Relaxed structures from a DFT study of atomic Ru adsorbed on Ru(0001) precovered with 9.8 O per nm²

They can include metastable forms and reference structures, such as a clean host or a free molecule. Learned potentials proposed many of the starting structures, and made any amorphous part.

A slab (O10Ru65), relaxed in rev-vdW-DF2 with the first 32 atoms held:
75
Lattice="10.8425 0 0 -5.4212 9.3898 0 0 0 22.5" pbc="T T F"
Ru 0 1.565 6
Ru 2.711 1.565 6
Ru 5.421 1.565 6
Ru 8.132 1.565 6
Ru -1.355 3.912 6
Ru 1.355 3.912 6
Ru 4.066 3.912 6
Ru 6.777 3.912 6
Ru -2.711 6.26 6
Ru 0 6.26 6
Ru 2.711 6.26 6
Ru 5.421 6.26 6
Ru -4.066 8.607 6
Ru -1.355 8.607 6
Ru 1.355 8.607 6
Ru 4.066 8.607 6
Ru 1.355 0.783 8.138
Ru 4.066 0.783 8.138
Ru 6.777 0.783 8.138
Ru 9.487 0.783 8.138
Ru 0 3.13 8.138
Ru 2.711 3.13 8.138
Ru 5.421 3.13 8.138
Ru 8.132 3.13 8.138
Ru -1.355 5.477 8.138
Ru 1.355 5.477 8.138
Ru 4.066 5.477 8.138
Ru 6.777 5.477 8.138
Ru -2.711 7.825 8.138
Ru 0 7.825 8.138
Ru 2.711 7.825 8.138
Ru 5.421 7.825 8.138
Ru 8.14 1.578 10.241
Ru -1.364 8.598 10.249
Ru 1.362 8.597 10.243
Ru -0.007 1.526 10.258
Ru 2.7 1.583 10.293
Ru 5.428 1.583 10.299
Ru -1.389 3.93 10.254
Ru 1.381 3.909 10.263
Ru 4.066 3.916 10.258
Ru 6.781 3.913 10.254
Ru -2.717 6.277 10.294
Ru 0.001 6.274 10.273
Ru 2.711 6.252 10.318
Ru 5.417 6.267 10.277
Ru -4.069 8.599 10.262
Ru 4.071 8.595 10.27
Ru -0.111 3.077 12.271
Ru 4.105 0.815 12.351
Ru 6.777 0.804 12.43
Ru 9.497 0.81 12.424
Ru 8.16 3.146 12.404
Ru -1.314 5.472 12.397
Ru 1.303 5.541 12.438
Ru 6.838 5.477 12.424
Ru -2.689 7.822 12.416
Ru 0.015 7.839 12.372
Ru 2.692 7.782 12.438
Ru 1.35 0.895 12.467
Ru 2.745 3.061 12.502
Ru 5.385 3.083 12.452
Ru 4.029 5.473 12.456
Ru 5.432 7.837 12.454
O 6.818 3.902 13.639
O 5.448 6.243 13.638
O 4.054 8.613 13.646
O -4.024 8.652 13.628
O -1.331 8.66 13.607
O 8.164 1.608 13.665
O 4.058 3.923 13.717
O 1.336 8.57 13.658
O 0.008 5.48 14.021
O 1.96 2.051 14.076
Ru 0.956 3.756 14.202

A slab (O10Ru65), relaxed in rev-vdW-DF2 with the first 32 atoms held:
75
Lattice="10.8425 0 0 -5.4212 9.3898 0 0 0 22.5" pbc="T T F"
Ru 0 1.565 6
Ru 2.711 1.565 6
Ru 5.421 1.565 6
Ru 8.132 1.565 6
Ru -1.355 3.912 6
Ru 1.355 3.912 6
Ru 4.066 3.912 6
Ru 6.777 3.912 6
Ru -2.711 6.26 6
Ru 0 6.26 6
Ru 2.711 6.26 6
Ru 5.421 6.26 6
Ru -4.066 8.607 6
Ru -1.355 8.607 6
Ru 1.355 8.607 6
Ru 4.066 8.607 6
Ru 1.355 0.783 8.138
Ru 4.066 0.783 8.138
Ru 6.777 0.783 8.138
Ru 9.487 0.783 8.138
Ru 0 3.13 8.138
Ru 2.711 3.13 8.138
Ru 5.421 3.13 8.138
Ru 8.132 3.13 8.138
Ru -1.355 5.477 8.138
Ru 1.355 5.477 8.138
Ru 4.066 5.477 8.138
Ru 6.777 5.477 8.138
Ru -2.711 7.825 8.138
Ru 0 7.825 8.138
Ru 2.711 7.825 8.138
Ru 5.421 7.825 8.138
Ru 5.431 1.563 10.245
Ru 1.335 3.93 10.249
Ru -4.082 8.61 10.242
Ru 2.701 1.546 10.265
Ru -0.005 1.572 10.254
Ru 8.105 1.564 10.322
Ru -1.349 3.896 10.268
Ru 4.091 3.918 10.288
Ru 6.769 3.892 10.262
Ru 0.005 6.247 10.281
Ru -2.677 6.276 10.254
Ru 2.7 6.272 10.267
Ru 5.381 6.289 10.269
Ru -1.363 8.604 10.275
Ru 1.372 8.617 10.26
Ru 4.054 8.603 10.273
Ru 4.037 0.833 12.347
Ru 2.701 3.087 12.327
Ru 6.764 5.553 12.272
Ru 1.429 0.741 12.426
Ru 6.754 0.796 12.445
Ru 9.448 0.802 12.432
Ru 0.014 3.142 12.378
Ru 8.203 3.137 12.429
Ru 1.356 5.436 12.429
Ru -0.09 7.749 12.408
Ru -2.632 7.794 12.43
Ru 5.444 7.798 12.433
Ru 5.342 3.13 12.501
Ru 4.166 5.426 12.472
Ru -1.367 5.504 12.544
Ru 2.71 7.812 12.463
O 0.001 1.586 13.606
O 1.413 3.849 13.636
O 2.729 6.202 13.631
O 1.274 8.585 13.623
O 5.335 1.51 13.689
O -3.989 8.546 13.665
O 4.083 8.617 13.657
O -1.365 7.053 13.822
O -2.042 4.192 14.038
O 4.851 4.305 14.08
Ru 6.829 4.303 14.217

A slab (O10Ru64), relaxed in rev-vdW-DF2 with the first 32 atoms held:
74
Lattice="10.8425 0 0 -5.4212 9.3898 0 0 0 22.5" pbc="T T F"
Ru 0 1.565 6
Ru 2.711 1.565 6
Ru 5.421 1.565 6
Ru 8.132 1.565 6
Ru -1.355 3.912 6
Ru 1.355 3.912 6
Ru 4.066 3.912 6
Ru 6.777 3.912 6
Ru -2.711 6.26 6
Ru 0 6.26 6
Ru 2.711 6.26 6
Ru 5.421 6.26 6
Ru -4.066 8.607 6
Ru -1.355 8.607 6
Ru 1.355 8.607 6
Ru 4.066 8.607 6
Ru 1.355 0.783 8.138
Ru 4.066 0.783 8.138
Ru 6.777 0.783 8.138
Ru 9.487 0.783 8.138
Ru 0 3.13 8.138
Ru 2.711 3.13 8.138
Ru 5.421 3.13 8.138
Ru 8.132 3.13 8.138
Ru -1.355 5.477 8.138
Ru 1.355 5.477 8.138
Ru 4.066 5.477 8.138
Ru 6.777 5.477 8.138
Ru -2.711 7.825 8.138
Ru 0 7.825 8.138
Ru 2.711 7.825 8.138
Ru 5.421 7.825 8.138
Ru -1.364 8.593 10.25
Ru 1.359 8.595 10.25
Ru -0.007 1.566 10.262
Ru 2.699 1.571 10.279
Ru 5.426 1.576 10.313
Ru 8.146 1.578 10.254
Ru -1.366 3.909 10.259
Ru 1.364 3.904 10.271
Ru 4.079 3.925 10.256
Ru 6.784 3.908 10.261
Ru -2.722 6.275 10.285
Ru -0.006 6.273 10.26
Ru 2.73 6.261 10.299
Ru 5.415 6.261 10.276
Ru -4.068 8.592 10.254
Ru 4.07 8.596 10.274
Ru -1.285 5.428 12.348
Ru 4.089 0.802 12.362
Ru 6.767 0.795 12.432
Ru 9.476 0.82 12.424
Ru 1.331 0.902 12.408
Ru 2.683 3.063 12.434
Ru 5.387 3.086 12.436
Ru 8.148 3.12 12.41
Ru 1.28 5.497 12.354
Ru 6.828 5.479 12.431
Ru -2.686 7.818 12.415
Ru -0.001 7.816 12.398
Ru 2.685 7.776 12.432
Ru 0.075 3.177 12.523
Ru 4.026 5.477 12.45
Ru 5.426 7.827 12.457
O 6.814 3.906 13.639
O 4.051 8.619 13.636
O -4.02 8.678 13.606
O -1.334 8.66 13.623
O 8.146 1.595 13.673
O 4.001 3.878 13.66
O 5.441 6.236 13.655
O 1.33 8.556 13.655
O 1.373 2.336 13.812
O -0.018 4.795 13.769
